Relaxed structures: Pnma Co2Si(001) on R3m InSe(0001)

4 cells of Co2Si(001) on 5 of InSe(0001), with [010] along [10-10]; the film is strained by +4.8% and −4.8% in the plane and +0.5% along its normal. The learned potential PET-MAD placed the film on the substrate, for up to three pairs of terminations. DFT then relaxed up to 6 Å on each side of the interface, with the rest of the substrate held and the rest of the film rigid, and the same atoms of each slab alone.

The strained slab of Pnma Co2Si(001) alone (64 Co and 32 Si atoms), relaxed in r2SCAN+rVV10:
96
Lattice="0 6.9663 0 -10.055 -3.4832 0 0 0 25.92" pbc="T T F"
Co -7.719 -1.46 6.508
Co -7.719 2.023 6.508
Co -2.691 2.023 6.508
Co -2.691 5.506 6.508
Si -5.077 -1.46 6.689
Si -5.077 2.023 6.689
Si -0.05 2.023 6.689
Si -0.05 5.506 6.689
Co -6.355 0.282 7.511
Co -1.328 0.282 7.511
Co -6.355 3.765 7.511
Co -1.328 3.765 7.511
Co -8.912 0.282 7.8
Co -3.885 0.282 7.8
Co -8.912 3.765 7.8
Co -3.885 3.765 7.8
Si -7.658 -1.46 8.726
Si -7.658 2.023 8.726
Si -2.63 2.023 8.726
Si -2.63 5.506 8.726
Co -5.267 -1.46 9.006
Co -5.267 2.023 9.006
Co -0.239 2.023 9.006
Co -0.239 5.506 9.006
Co -6.896 0.281 9.91
Co -1.868 0.281 9.91
Co -6.896 3.764 9.91
Co -1.868 3.765 9.91
Si -9.611 -3.201 10.194
Si -9.611 0.282 10.194
Si -4.583 0.282 10.194
Si -4.583 3.765 10.194
Co -8.375 -1.459 10.976
Co -8.375 2.024 10.976
Co -3.347 2.024 10.976
Co -3.347 5.507 10.976
Co -5.854 -1.46 11.443
Co -5.854 2.023 11.443
Co -0.826 2.023 11.443
Co -0.826 5.506 11.443
Si -7.125 0.281 12.193
Si -2.098 0.281 12.193
Si -7.125 3.764 12.193
Si -2.098 3.764 12.193
Co -9.439 -3.201 12.509
Co -9.439 0.283 12.509
Co -4.411 0.283 12.509
Co -4.411 3.766 12.509
Co -7.757 -1.463 13.414
Co -7.757 2.02 13.414
Co -2.729 2.02 13.414
Co -2.729 5.503 13.414
Si -5.041 -1.462 13.729
Si -5.041 2.021 13.729
Si -0.014 2.021 13.729
Si -0.014 5.505 13.729
Co -6.293 0.281 14.472
Co -1.265 0.281 14.472
Co -6.293 3.764 14.472
Co -1.265 3.764 14.472
Co -8.801 0.281 14.925
Co -3.773 0.281 14.925
Co -8.801 3.765 14.925
Co -3.773 3.765 14.925
Si -7.576 -1.461 15.707
Si -7.576 2.023 15.707
Si -2.549 2.022 15.707
Si -2.549 5.506 15.707
Co -5.26 -1.46 16.015
Co -5.26 2.023 16.015
Co -0.233 2.023 16.015
Co -0.233 5.506 16.015
Co -6.914 0.281 16.883
Co -1.887 0.281 16.883
Co -6.914 3.764 16.883
Co -1.887 3.764 16.883
Si -9.553 -3.201 17.158
Si -9.553 0.282 17.158
Si -4.526 0.282 17.158
Si -4.526 3.765 17.158
Co -8.337 -1.46 18.05
Co -8.337 2.023 18.05
Co -3.309 2.023 18.05
Co -3.309 5.506 18.05
Co -5.844 -1.46 18.408
Co -5.844 2.023 18.408
Co -0.817 2.023 18.408
Co -0.817 5.506 18.408
Si -7.169 0.282 19.184
Si -2.142 0.282 19.184
Si -7.169 3.765 19.184
Si -2.142 3.765 19.184
Co -9.545 -3.204 19.369
Co -9.545 0.279 19.369
Co -4.518 0.279 19.369
Co -4.518 3.763 19.369
